Relaxed structures: Im-3m Fe(110) on R-3m HgIn(01-12)

6 cells of Fe(110) on 2 of HgIn(01-12), with [1-1-1] along [01-1-1]; the film is strained by +5.0% and −2.6% in the plane and −1.3% along its normal. The learned potential PET-MAD placed the film on the substrate, for up to three pairs of terminations. DFT then relaxed up to 6 Å on each side of the interface, with the rest of the substrate held and the rest of the film rigid, and the same atoms of each slab alone.

The interface (Fe36Hg10In10), relaxed in r2SCAN+rVV10:
56
Lattice="0 4.8161 0 -7.3399 0 0 0 0 38.4" pbc="T T F"
Hg -7.326 4.582 7.304
Hg -3.656 4.582 7.304
In -5.491 2.176 7.624
In -1.821 2.176 7.624
Hg -5.516 0.672 10.266
Hg -1.846 0.672 10.266
In -3.676 3.109 10.352
In -0.006 3.109 10.352
Hg -3.67 2.019 13.111
Hg 0 2.019 13.111
In -5.505 4.428 13.111
In -1.835 4.428 13.111
Hg -5.648 3.301 15.849
In -3.825 0.904 15.897
In -0.178 0.906 15.856
Hg -2.012 3.288 15.869
Hg -3.723 0.027 18.627
In -5.685 2.36 18.624
Hg -0.078 4.771 18.558
In -1.837 2.429 18.688
Fe -5.318 0.06 20.895
Fe -0.416 0.924 21.044
Fe -2.929 1.512 20.986
Fe -0.323 3.316 20.95
Fe -2.859 3.905 21.033
Fe -5.262 2.469 21.186
Fe -1.627 0.019 22.996
Fe -4.079 0.816 23.004
Fe -6.526 1.633 23.034
Fe -1.621 2.429 22.965
Fe -6.512 4.049 22.99
Fe -4.058 3.234 23.058
Fe -5.295 0.022 25.005
Fe -0.406 0.827 25.001
Fe -2.843 1.625 24.999
Fe -5.296 2.43 25.013
Fe -0.401 3.236 24.996
Fe -2.837 4.035 25.006
Fe -1.623 0.023 26.997
Fe -4.07 0.826 26.997
Fe -6.517 1.629 26.997
Fe -1.623 2.431 26.997
Fe -4.07 3.234 26.997
Fe -6.517 4.037 26.997
Fe -5.293 0.023 28.99
Fe -0.4 0.826 28.99
Fe -2.847 1.629 28.99
Fe -5.293 2.431 28.99
Fe -0.4 3.234 28.99
Fe -2.847 4.037 28.99
Fe -1.623 0.023 30.982
Fe -4.07 0.826 30.982
Fe -6.517 1.629 30.982
Fe -1.623 2.431 30.982
Fe -4.07 3.234 30.982
Fe -6.517 4.037 30.982

The strained slab of Im-3m Fe(110) alone (Fe36), relaxed in r2SCAN+rVV10:
36
Lattice="0 4.8161 0 -7.3399 0 0 0 0 23.04" pbc="T T F"
Fe -2.637 0.016 6.555
Fe -5.083 0.819 6.555
Fe -0.19 1.621 6.555
Fe -2.637 2.424 6.555
Fe -5.083 3.227 6.555
Fe -0.19 4.029 6.555
Fe -6.307 0.016 8.522
Fe -1.413 0.819 8.522
Fe -3.86 1.621 8.522
Fe -6.307 2.424 8.522
Fe -1.413 3.227 8.522
Fe -3.86 4.029 8.522
Fe -2.637 0.016 10.521
Fe -5.083 0.819 10.521
Fe -0.19 1.621 10.521
Fe -2.637 2.424 10.521
Fe -5.083 3.227 10.521
Fe -0.19 4.029 10.521
Fe -6.307 0.016 12.516
Fe -1.413 0.819 12.516
Fe -3.86 1.621 12.516
Fe -6.307 2.424 12.516
Fe -1.413 3.227 12.516
Fe -3.86 4.029 12.516
Fe -2.637 0.016 14.509
Fe -5.083 0.819 14.509
Fe -0.19 1.621 14.509
Fe -2.637 2.424 14.509
Fe -5.083 3.227 14.509
Fe -0.19 4.029 14.509
Fe -6.307 0.016 16.502
Fe -1.413 0.819 16.502
Fe -3.86 1.621 16.502
Fe -6.307 2.424 16.502
Fe -1.413 3.227 16.502
Fe -3.86 4.029 16.502
